Relaxed structures from a DFT study of these cases:
- a single Rh adatom on bare GaAs(110)
- a 2-atom Rh cluster on bare GaAs(110)
- a 3-atom Rh cluster on bare GaAs(110)

They can include metastable forms and reference structures, such as a clean host or a free molecule. Learned potentials proposed many of the starting structures, and made any amorphous part.

A slab (As30Ga30Rh, net moment 1 μB), relaxed in r2SCAN+rVV10 with the first 24 atoms held:
61
Lattice="11.9803 0 0 0 11.2952 0 0 0 27" pbc="T T F"
As 1.997 1.584 2
As 5.99 1.584 2
As 9.984 1.584 2
As 1.997 7.231 2
As 5.99 7.231 2
As 9.984 7.231 2
Ga 0 0.396 2.671
Ga 3.993 0.396 2.671
Ga 7.987 0.396 2.671
Ga 0 6.044 2.671
Ga 3.993 6.044 2.671
Ga 7.987 6.044 2.671
Ga 1.997 2.787 4.159
Ga 5.99 2.787 4.159
Ga 9.984 2.787 4.159
As 0 4.21 4.238
As 3.993 4.21 4.238
As 7.987 4.21 4.238
Ga 1.997 8.434 4.159
Ga 5.99 8.434 4.159
Ga 9.984 8.434 4.159
As 0 9.858 4.238
As 3.993 9.858 4.238
As 7.987 9.858 4.238
As 1.997 6.979 6.14
Ga 3.997 0.037 6.214
Ga 7.987 0.021 6.234
Ga 11.978 0.037 6.215
As 1.997 1.452 6.242
Ga 7.987 5.616 6.249
As 6.001 7.063 6.233
As 9.973 7.063 6.234
As 5.989 1.466 6.252
As 9.985 1.465 6.252
Ga 4.027 5.6 6.255
Ga 11.946 5.599 6.255
Ga 1.997 8.406 8.064
As 4.01 9.839 8.14
As 11.968 9.845 8.142
As 7.991 9.864 8.211
As 0.025 4.24 8.309
As 3.964 4.243 8.31
As 7.986 4.197 8.27
Ga 6.005 8.432 8.292
Ga 9.977 8.431 8.294
Ga 1.995 2.743 8.355
Ga 5.963 2.789 8.368
Ga 10.007 2.785 8.368
Ga 7.981 0.368 9.818
Ga 7.984 6.058 9.808
Ga 3.995 6.188 9.786
Ga 11.97 6.182 9.788
Ga 4.044 0.218 9.959
Ga 11.903 0.197 10
Rh 1.975 10.119 9.956
As 1.989 7.462 10.39
As 1.99 1.473 10.473
As 5.985 1.536 10.506
As 9.972 1.543 10.513
As 6.016 7.296 10.483
As 9.952 7.295 10.485

A slab (As30Ga30Rh, net moment 1 μB), relaxed in PBEsol with the first 24 atoms held:
61
Lattice="11.9803 0 0 0 11.2952 0 0 0 27" pbc="T T F"
As 1.997 1.584 2
As 5.99 1.584 2
As 9.984 1.584 2
As 1.997 7.231 2
As 5.99 7.231 2
As 9.984 7.231 2
Ga 0 0.396 2.671
Ga 3.993 0.396 2.671
Ga 7.987 0.396 2.671
Ga 0 6.044 2.671
Ga 3.993 6.044 2.671
Ga 7.987 6.044 2.671
Ga 1.997 2.787 4.159
Ga 5.99 2.787 4.159
Ga 9.984 2.787 4.159
As 0 4.21 4.238
As 3.993 4.21 4.238
As 7.987 4.21 4.238
Ga 1.997 8.434 4.159
Ga 5.99 8.434 4.159
Ga 9.984 8.434 4.159
As 0 9.858 4.238
As 3.993 9.858 4.238
As 7.987 9.858 4.238
As 1.997 6.96 6.126
Ga 3.998 0.044 6.216
Ga 7.986 0.026 6.237
Ga 11.975 0.045 6.216
As 1.997 1.459 6.245
As 6.003 7.065 6.239
As 9.971 7.065 6.239
As 5.989 1.476 6.26
As 9.984 1.475 6.26
Ga 4.036 5.592 6.264
Ga 7.987 5.613 6.256
Ga 11.937 5.592 6.263
Ga 1.998 8.378 8.04
As 4.001 9.83 8.137
As 11.976 9.834 8.137
As 7.99 9.863 8.213
As 0.03 4.249 8.331
As 7.986 4.192 8.284
As 3.959 4.25 8.332
Ga 6.005 8.424 8.305
Ga 9.975 8.423 8.306
Ga 1.995 2.737 8.367
Ga 5.957 2.785 8.389
Ga 10.014 2.782 8.389
Ga 7.983 0.371 9.819
Ga 7.984 6.072 9.806
Ga 3.99 6.231 9.78
Ga 11.976 6.227 9.781
Rh 1.983 10.115 9.886
Ga 4.063 0.185 9.987
Ga 11.892 0.171 10.012
As 1.99 7.541 10.406
As 1.991 1.436 10.469
As 5.985 1.534 10.533
As 9.977 1.538 10.539
As 6.023 7.315 10.508
As 9.946 7.315 10.509

A slab (As30Ga30Rh, net moment 1 μB), relaxed in rev-vdW-DF2 with the first 24 atoms held:
61
Lattice="11.9803 0 0 0 11.2952 0 0 0 27" pbc="T T F"
As 1.997 1.584 2
As 5.99 1.584 2
As 9.984 1.584 2
As 1.997 7.231 2
As 5.99 7.231 2
As 9.984 7.231 2
Ga 0 0.396 2.671
Ga 3.993 0.396 2.671
Ga 7.987 0.396 2.671
Ga 0 6.044 2.671
Ga 3.993 6.044 2.671
Ga 7.987 6.044 2.671
Ga 1.997 2.787 4.159
Ga 5.99 2.787 4.159
Ga 9.984 2.787 4.159
As 0 4.21 4.238
As 3.993 4.21 4.238
As 7.987 4.21 4.238
Ga 1.997 8.434 4.159
Ga 5.99 8.434 4.159
Ga 9.984 8.434 4.159
As 0 9.858 4.238
As 3.993 9.858 4.238
As 7.987 9.858 4.238
As 1.997 6.977 6.172
Ga 3.995 0.032 6.255
Ga 7.986 0.014 6.275
Ga 11.979 0.033 6.255
As 1.997 1.468 6.285
As 5.989 1.48 6.3
As 9.984 1.479 6.3
Ga 4.034 5.586 6.298
Ga 7.987 5.607 6.292
Ga 11.939 5.586 6.298
As 6.002 7.076 6.279
As 9.972 7.076 6.28
Ga 1.997 8.374 8.139
As 4 9.847 8.223
As 11.977 9.852 8.225
As 7.99 9.873 8.289
As 7.986 4.203 8.351
As 0.026 4.252 8.39
As 3.962 4.253 8.391
Ga 6.002 8.413 8.391
Ga 9.979 8.412 8.393
Ga 1.994 2.724 8.451
Ga 5.96 2.772 8.468
Ga 10.01 2.769 8.469
Ga 7.984 6.054 9.948
Ga 3.997 6.203 9.915
Ga 11.969 6.199 9.917
Ga 7.982 0.357 9.963
Rh 1.979 10.117 10.046
Ga 4.064 0.188 10.134
Ga 11.886 0.172 10.166
As 1.99 7.527 10.535
As 1.99 1.48 10.608
As 6.023 7.332 10.645
As 9.946 7.332 10.646
As 5.989 1.564 10.671
As 9.97 1.569 10.677

A slab (As30Ga30Rh2), relaxed in r2SCAN+rVV10 with the first 24 atoms held:
62
Lattice="11.9803 0 0 0 11.2952 0 0 0 27" pbc="T T F"
As 1.997 1.584 2
As 5.99 1.584 2
As 9.984 1.584 2
As 1.997 7.231 2
As 5.99 7.231 2
As 9.984 7.231 2
Ga 0 0.396 2.671
Ga 3.993 0.396 2.671
Ga 7.987 0.396 2.671
Ga 0 6.044 2.671
Ga 3.993 6.044 2.671
Ga 7.987 6.044 2.671
Ga 1.997 2.787 4.159
Ga 5.99 2.787 4.159
Ga 9.984 2.787 4.159
As 0 4.21 4.238
As 3.993 4.21 4.238
As 7.987 4.21 4.238
Ga 1.997 8.434 4.159
Ga 5.99 8.434 4.159
Ga 9.984 8.434 4.159
As 0 9.858 4.238
As 3.993 9.858 4.238
As 7.987 9.858 4.238
As 2.032 1.405 6.138
As 1.996 6.972 6.137
Ga 8.002 0.025 6.239
Ga 4.038 5.624 6.242
Ga 7.986 5.603 6.248
Ga 11.932 5.624 6.242
As 6.019 7.063 6.228
As 9.953 7.06 6.229
Ga 4.024 11.289 6.242
Ga 0.018 0.004 6.261
As 5.992 1.461 6.259
As 10.012 1.457 6.263
Ga 2.004 8.323 8.102
As 4.017 9.767 8.191
As 11.949 9.764 8.222
As 7.994 9.873 8.212
As 7.975 4.198 8.269
As 11.915 4.353 8.35
Ga 6.035 8.412 8.296
Ga 9.935 8.39 8.317
Rh 1.871 0.769 8.429
Ga 5.959 2.772 8.383
Ga 9.991 2.77 8.385
Ga 1.987 3.094 8.42
As 4.034 4.36 8.358
Ga 7.95 0.388 9.813
Ga 7.963 6.037 9.839
Ga 11.911 6.265 9.849
Ga 4.008 6.285 9.854
Ga 3.967 0.219 9.966
Rh 1.875 10.016 9.959
Ga 11.874 0.213 10.074
As 5.941 1.523 10.496
As 9.932 1.562 10.53
As 6.053 7.349 10.528
As 9.879 7.327 10.548
As 1.96 7.449 10.484
As 1.975 1.275 10.889

A slab (As30Ga30Rh2), relaxed in r2SCAN+rVV10 with the first 24 atoms held:
62
Lattice="11.9803 0 0 0 11.2952 0 0 0 27" pbc="T T F"
As 1.997 1.584 2
As 5.99 1.584 2
As 9.984 1.584 2
As 1.997 7.231 2
As 5.99 7.231 2
As 9.984 7.231 2
Ga 0 0.396 2.671
Ga 3.993 0.396 2.671
Ga 7.987 0.396 2.671
Ga 0 6.044 2.671
Ga 3.993 6.044 2.671
Ga 7.987 6.044 2.671
Ga 1.997 2.787 4.159
Ga 5.99 2.787 4.159
Ga 9.984 2.787 4.159
As 0 4.21 4.238
As 3.993 4.21 4.238
As 7.987 4.21 4.238
Ga 1.997 8.434 4.159
Ga 5.99 8.434 4.159
Ga 9.984 8.434 4.159
As 0 9.858 4.238
As 3.993 9.858 4.238
As 7.987 9.858 4.238
Ga 4.012 0.061 6.165
As 1.984 1.449 6.239
As 6.018 1.453 6.235
Ga 3.979 5.63 6.242
Ga 8.005 5.644 6.23
Ga 11.955 5.634 6.223
As 5.986 7.046 6.217
As 1.978 7.051 6.218
As 9.989 7.099 6.242
Ga 0.009 11.285 6.246
Ga 7.985 11.284 6.236
As 9.982 1.435 6.255
As 3.988 4.166 8.199
As 11.973 4.226 8.224
As 7.959 4.258 8.245
As 7.983 9.82 8.209
Ga 1.976 2.773 8.347
Ga 5.995 2.77 8.327
Ga 9.958 2.819 8.326
Ga 1.972 8.284 8.335
Ga 6.052 8.291 8.324
Ga 10.022 8.458 8.328
As 0.073 9.86 8.265
As 3.922 10.398 8.376
Rh 4.02 8.39 9.604
Ga 0.004 0.413 9.841
Ga 0 6.093 9.759
Ga 7.945 6.164 9.75
Ga 8.008 0.362 9.854
Ga 3.994 5.852 9.895
Rh 5.808 10.457 9.905
Ga 3.855 0.583 10.309
As 9.967 1.588 10.47
As 6.059 1.7 10.542
As 9.985 7.274 10.487
As 1.819 1.803 10.634
As 2.039 7.099 10.685
As 5.917 7.12 10.763

A slab (As30Ga30Rh2), relaxed in r2SCAN+rVV10 with the first 24 atoms held:
62
Lattice="11.9803 0 0 0 11.2952 0 0 0 27" pbc="T T F"
As 1.997 1.584 2
As 5.99 1.584 2
As 9.984 1.584 2
As 1.997 7.231 2
As 5.99 7.231 2
As 9.984 7.231 2
Ga 0 0.396 2.671
Ga 3.993 0.396 2.671
Ga 7.987 0.396 2.671
Ga 0 6.044 2.671
Ga 3.993 6.044 2.671
Ga 7.987 6.044 2.671
Ga 1.997 2.787 4.159
Ga 5.99 2.787 4.159
Ga 9.984 2.787 4.159
As 0 4.21 4.238
As 3.993 4.21 4.238
As 7.987 4.21 4.238
Ga 1.997 8.434 4.159
Ga 5.99 8.434 4.159
Ga 9.984 8.434 4.159
As 0 9.858 4.238
As 3.993 9.858 4.238
As 7.987 9.858 4.238
As 2.058 1.407 6.132
As 1.987 6.973 6.139
Ga 8.005 0.029 6.235
Ga 4.021 5.62 6.243
Ga 7.978 5.605 6.246
Ga 11.925 5.62 6.248
As 6.007 7.058 6.228
As 9.947 7.062 6.23
Ga 4.04 11.284 6.238
Ga 0.031 0.02 6.251
As 5.999 1.466 6.257
As 10.015 1.458 6.263
Ga 2.026 8.329 8.102
As 4.034 9.764 8.183
As 11.958 9.759 8.213
As 7.997 9.876 8.208
As 7.972 4.203 8.268
Ga 6.049 8.409 8.298
Ga 9.938 8.393 8.318
Rh 1.746 0.761 8.396
Ga 5.954 2.786 8.377
Ga 9.986 2.767 8.389
As 4.017 4.355 8.359
As 11.908 4.35 8.361
Ga 1.979 3.079 8.473
Ga 7.909 0.388 9.81
Ga 7.955 6.039 9.84
Ga 11.893 6.268 9.846
Ga 3.908 0.248 9.894
Ga 3.994 6.285 9.854
Rh 1.786 10.009 9.956
Ga 11.811 0.209 10.096
As 5.893 1.522 10.477
As 9.882 1.57 10.541
As 6.042 7.345 10.528
As 1.94 7.453 10.483
As 9.866 7.337 10.551
As 1.935 1.313 10.838

A slab (As30Ga30Rh2), relaxed in PBEsol with the first 24 atoms held:
62
Lattice="11.9803 0 0 0 11.2952 0 0 0 27" pbc="T T F"
As 1.997 1.584 2
As 5.99 1.584 2
As 9.984 1.584 2
As 1.997 7.231 2
As 5.99 7.231 2
As 9.984 7.231 2
Ga 0 0.396 2.671
Ga 3.993 0.396 2.671
Ga 7.987 0.396 2.671
Ga 0 6.044 2.671
Ga 3.993 6.044 2.671
Ga 7.987 6.044 2.671
Ga 1.997 2.787 4.159
Ga 5.99 2.787 4.159
Ga 9.984 2.787 4.159
As 0 4.21 4.238
As 3.993 4.21 4.238
As 7.987 4.21 4.238
Ga 1.997 8.434 4.159
Ga 5.99 8.434 4.159
Ga 9.984 8.434 4.159
As 0 9.858 4.238
As 3.993 9.858 4.238
As 7.987 9.858 4.238
Ga 0.008 0.001 6.245
Ga 4.015 0.069 6.161
As 1.987 1.458 6.249
As 6.021 1.464 6.246
Ga 3.978 5.627 6.248
Ga 8.007 5.644 6.236
Ga 11.95 5.635 6.227
As 1.976 7.047 6.216
As 5.985 7.044 6.214
As 9.987 7.106 6.248
Ga 7.988 11.293 6.236
As 9.983 1.449 6.263
As 0 4.233 8.238
As 3.998 4.167 8.217
As 7.975 9.821 8.207
Ga 9.959 2.829 8.341
As 7.955 4.269 8.264
Ga 1.97 8.278 8.335
Ga 6.048 8.294 8.318
Ga 10.024 8.463 8.337
As 0.08 9.866 8.26
Ga 1.982 2.772 8.367
Ga 6.003 2.759 8.357
As 3.905 10.417 8.387
Rh 4.018 8.412 9.61
Ga 0.015 6.135 9.741
Ga 7.941 6.22 9.726
Ga 0.005 0.426 9.832
Ga 8.022 0.359 9.852
Ga 4.01 5.876 9.898
Rh 5.813 10.473 9.889
Ga 3.85 0.585 10.343
As 9.97 1.601 10.488
As 9.992 7.298 10.506
As 6.067 1.677 10.575
As 1.812 1.815 10.657
As 2.059 7.141 10.699
As 5.915 7.202 10.768

A slab (As30Ga30Rh2), relaxed in rev-vdW-DF2 with the first 24 atoms held:
62
Lattice="11.9803 0 0 0 11.2952 0 0 0 27" pbc="T T F"
As 1.997 1.584 2
As 5.99 1.584 2
As 9.984 1.584 2
As 1.997 7.231 2
As 5.99 7.231 2
As 9.984 7.231 2
Ga 0 0.396 2.671
Ga 3.993 0.396 2.671
Ga 7.987 0.396 2.671
Ga 0 6.044 2.671
Ga 3.993 6.044 2.671
Ga 7.987 6.044 2.671
Ga 1.997 2.787 4.159
Ga 5.99 2.787 4.159
Ga 9.984 2.787 4.159
As 0 4.21 4.238
As 3.993 4.21 4.238
As 7.987 4.21 4.238
Ga 1.997 8.434 4.159
Ga 5.99 8.434 4.159
Ga 9.984 8.434 4.159
As 0 9.858 4.238
As 3.993 9.858 4.238
As 7.987 9.858 4.238
Ga 4.021 0.036 6.221
As 1.996 1.461 6.292
As 6.016 1.473 6.288
As 9.983 1.451 6.302
Ga 3.976 5.611 6.291
Ga 8.005 5.634 6.272
Ga 11.95 5.626 6.264
As 1.979 7.057 6.255
As 5.98 7.053 6.253
As 9.986 7.114 6.288
Ga 0.012 11.286 6.283
Ga 7.983 11.284 6.273
As -0.001 4.232 8.301
As 3.998 4.183 8.304
As 7.953 4.269 8.327
As 7.973 9.834 8.283
As 0.077 9.873 8.336
Ga 5.996 2.743 8.447
Ga 9.956 2.81 8.424
Ga 1.975 8.273 8.41
Ga 6.037 8.296 8.391
Ga 10.019 8.448 8.423
Ga 1.987 2.757 8.454
As 3.89 10.453 8.506
Rh 4.014 8.406 9.706
Ga 0.008 6.104 9.877
Ga 7.931 6.191 9.864
Ga 8.024 0.336 10.019
Ga 0.005 0.408 9.98
Rh 5.804 10.471 10.042
Ga 4.009 5.849 10.07
Ga 3.855 0.582 10.55
As 9.97 1.623 10.628
As 9.985 7.306 10.642
As 6.077 1.727 10.718
As 1.807 1.841 10.794
As 2.046 7.151 10.847
As 5.92 7.217 10.931

A slab (As30Ga30Rh3, net moment 1 μB), relaxed in r2SCAN+rVV10 with the first 24 atoms held:
63
Lattice="11.9803 0 0 0 11.2952 0 0 0 27" pbc="T T F"
As 1.997 1.584 2
As 5.99 1.584 2
As 9.984 1.584 2
As 1.997 7.231 2
As 5.99 7.231 2
As 9.984 7.231 2
Ga 0 0.396 2.671
Ga 3.993 0.396 2.671
Ga 7.987 0.396 2.671
Ga 0 6.044 2.671
Ga 3.993 6.044 2.671
Ga 7.987 6.044 2.671
Ga 1.997 2.787 4.159
Ga 5.99 2.787 4.159
Ga 9.984 2.787 4.159
As 0 4.21 4.238
As 3.993 4.21 4.238
As 7.987 4.21 4.238
Ga 1.997 8.434 4.159
Ga 5.99 8.434 4.159
Ga 9.984 8.434 4.159
As 0 9.858 4.238
As 3.993 9.858 4.238
As 7.987 9.858 4.238
Ga 4.031 5.722 6.145
Ga 7.992 -0.001 6.244
As 1.978 1.419 6.238
As 5.975 1.426 6.246
As 9.98 1.449 6.243
Ga 0.016 5.637 6.233
Ga 7.991 5.618 6.247
As 1.997 7.091 6.234
As 6.036 7.11 6.246
As 9.993 7.056 6.233
Ga 3.989 11.29 6.231
Ga 11.955 11.293 6.211
As 7.939 4.143 8.204
As 0.004 9.838 8.181
As 4.018 9.824 8.195
As 8.049 9.887 8.247
Ga 1.893 2.716 8.334
Ga 9.986 2.789 8.341
As 11.979 4.242 8.255
As 3.904 4.647 8.299
Ga 1.998 8.426 8.328
Ga 6.066 8.435 8.344
Ga 9.975 8.394 8.31
Ga 6.053 2.496 8.478
Ga 0.048 0.417 9.667
Ga 3.857 0.31 9.784
Rh 3.885 2.81 9.791
Ga 8.015 5.902 9.943
Ga 11.965 6.067 9.853
Ga 8.215 0.315 9.99
Rh 5.791 4.762 9.967
Ga 3.855 6.265 10.159
Rh 6.041 1.092 10.458
As 10.153 1.627 10.514
As 9.949 7.219 10.497
As 6.052 7.349 10.546
As 1.828 7.442 10.601
As 1.934 1.537 10.693
As 5.615 3.05 11.557

A slab (As30Ga30Rh3, net moment 1 μB), relaxed in r2SCAN+rVV10 with the first 24 atoms held:
63
Lattice="11.9803 0 0 0 11.2952 0 0 0 27" pbc="T T F"
As 1.997 1.584 2
As 5.99 1.584 2
As 9.984 1.584 2
As 1.997 7.231 2
As 5.99 7.231 2
As 9.984 7.231 2
Ga 0 0.396 2.671
Ga 3.993 0.396 2.671
Ga 7.987 0.396 2.671
Ga 0 6.044 2.671
Ga 3.993 6.044 2.671
Ga 7.987 6.044 2.671
Ga 1.997 2.787 4.159
Ga 5.99 2.787 4.159
Ga 9.984 2.787 4.159
As 0 4.21 4.238
As 3.993 4.21 4.238
As 7.987 4.21 4.238
Ga 1.997 8.434 4.159
Ga 5.99 8.434 4.159
Ga 9.984 8.434 4.159
As 0 9.858 4.238
As 3.993 9.858 4.238
As 7.987 9.858 4.238
Ga 0.047 0.067 6.236
As 5.976 1.407 6.231
As 9.976 1.415 6.199
As 2.036 1.468 6.178
Ga 7.941 5.609 6.239
Ga 3.951 5.653 6.199
As 9.971 7.003 6.189
As 1.968 7.072 6.209
As 5.982 7.062 6.231
Ga 4.007 11.265 6.236
Ga 11.969 5.59 6.261
Ga 7.989 11.258 6.292
As 7.88 4.087 8.142
As 3.832 4.25 8.183
Ga 2.126 8.442 8.242
As 4.167 9.795 8.229
Ga 9.913 2.697 8.294
Ga 1.839 2.78 8.258
Ga 5.788 2.815 8.255
As 11.842 4.249 8.299
Ga 10.191 8.018 8.378
Ga 6.12 8.271 8.371
As 7.889 10.291 8.615
As 0.293 10.654 8.603
Rh 10.097 10.191 9.508
Ga 3.855 6.19 9.633
Ga 3.778 0.378 9.708
Rh 0.275 8.511 9.721
Rh 8.171 8.129 9.828
Ga 7.705 5.623 9.938
Ga 7.403 0.93 10.02
As 1.488 1.035 9.984
Ga 11.711 6.031 10.016
As 9.778 1.198 10.219
As 5.361 1.958 10.587
As 5.921 7.093 10.641
As 1.891 7.053 10.789
As 9.568 6.19 11.302
Ga 10.334 8.595 11.302

A slab (As30Ga30Rh3, net moment 1 μB), relaxed in PBEsol with the first 24 atoms held:
63
Lattice="11.9803 0 0 0 11.2952 0 0 0 27" pbc="T T F"
As 1.997 1.584 2
As 5.99 1.584 2
As 9.984 1.584 2
As 1.997 7.231 2
As 5.99 7.231 2
As 9.984 7.231 2
Ga 0 0.396 2.671
Ga 3.993 0.396 2.671
Ga 7.987 0.396 2.671
Ga 0 6.044 2.671
Ga 3.993 6.044 2.671
Ga 7.987 6.044 2.671
Ga 1.997 2.787 4.159
Ga 5.99 2.787 4.159
Ga 9.984 2.787 4.159
As 0 4.21 4.238
As 3.993 4.21 4.238
As 7.987 4.21 4.238
Ga 1.997 8.434 4.159
Ga 5.99 8.434 4.159
Ga 9.984 8.434 4.159
As 0 9.858 4.238
As 3.993 9.858 4.238
As 7.987 9.858 4.238
Ga 4.04 5.722 6.147
Ga 7.99 0.002 6.248
Ga 11.951 0.003 6.212
As 1.976 1.421 6.239
As 5.974 1.431 6.248
Ga 0.017 5.645 6.233
Ga 7.995 5.624 6.248
As 2.003 7.093 6.24
As 9.995 7.067 6.24
Ga 3.989 11.292 6.234
As 9.977 1.458 6.251
As 6.042 7.119 6.256
As 7.923 4.141 8.205
As 0.005 9.838 8.181
As 4.022 9.815 8.198
Ga 1.885 2.715 8.337
As 11.976 4.251 8.258
As 3.861 4.679 8.322
Ga 1.997 8.419 8.34
Ga 9.969 8.396 8.325
As 8.047 9.902 8.267
Ga 9.984 2.791 8.356
Ga 6.075 8.428 8.368
Ga 6.049 2.495 8.485
Ga 0.066 0.441 9.645
Ga 3.848 0.319 9.772
Rh 3.892 2.821 9.787
Rh 5.78 4.796 9.948
Ga 8.02 5.899 9.938
Ga 11.958 6.085 9.851
Ga 8.23 0.354 9.998
Ga 3.835 6.296 10.184
Rh 6.038 1.083 10.455
As 10.181 1.649 10.539
As 9.938 7.232 10.519
As 6.055 7.338 10.574
As 1.804 7.476 10.63
As 1.942 1.581 10.699
As 5.64 3.061 11.517

A slab (As30Ga30Rh3, net moment 1 μB), relaxed in rev-vdW-DF2 with the first 24 atoms held:
63
Lattice="11.9803 0 0 0 11.2952 0 0 0 27" pbc="T T F"
As 1.997 1.584 2
As 5.99 1.584 2
As 9.984 1.584 2
As 1.997 7.231 2
As 5.99 7.231 2
As 9.984 7.231 2
Ga 0 0.396 2.671
Ga 3.993 0.396 2.671
Ga 7.987 0.396 2.671
Ga 0 6.044 2.671
Ga 3.993 6.044 2.671
Ga 7.987 6.044 2.671
Ga 1.997 2.787 4.159
Ga 5.99 2.787 4.159
Ga 9.984 2.787 4.159
As 0 4.21 4.238
As 3.993 4.21 4.238
As 7.987 4.21 4.238
Ga 1.997 8.434 4.159
Ga 5.99 8.434 4.159
Ga 9.984 8.434 4.159
As 0 9.858 4.238
As 3.993 9.858 4.238
As 7.987 9.858 4.238
Ga 4.051 5.694 6.201
Ga 11.95 11.289 6.249
As 1.978 1.43 6.277
As 5.969 1.44 6.289
As 9.976 1.466 6.288
Ga 0.021 5.63 6.273
Ga 7.994 5.612 6.287
As 2.009 7.093 6.281
As 6.043 7.126 6.295
As 9.996 7.069 6.277
Ga 3.987 11.279 6.275
Ga 7.99 11.29 6.285
As -0.001 9.843 8.248
As 7.913 4.147 8.28
As 11.969 4.248 8.332
As 4.019 9.825 8.275
As 8.049 9.906 8.332
Ga 1.895 2.71 8.412
Ga 9.97 2.769 8.444
As 3.849 4.716 8.433
Ga 1.997 8.407 8.419
Ga 6.073 8.422 8.445
Ga 9.967 8.377 8.402
Ga 6.031 2.49 8.563
Ga 0.059 0.413 9.791
Rh 3.877 2.827 9.887
Ga 3.856 0.266 9.964
Ga 11.962 6.058 9.992
Rh 5.769 4.807 10.101
Ga 8.032 5.876 10.086
Ga 8.217 0.289 10.17
Ga 3.845 6.33 10.364
Rh 6.037 1.119 10.592
As 10.163 1.655 10.674
As 9.943 7.25 10.652
As 6.077 7.391 10.706
As 1.79 7.509 10.762
As 1.944 1.562 10.861
As 5.565 3.083 11.7
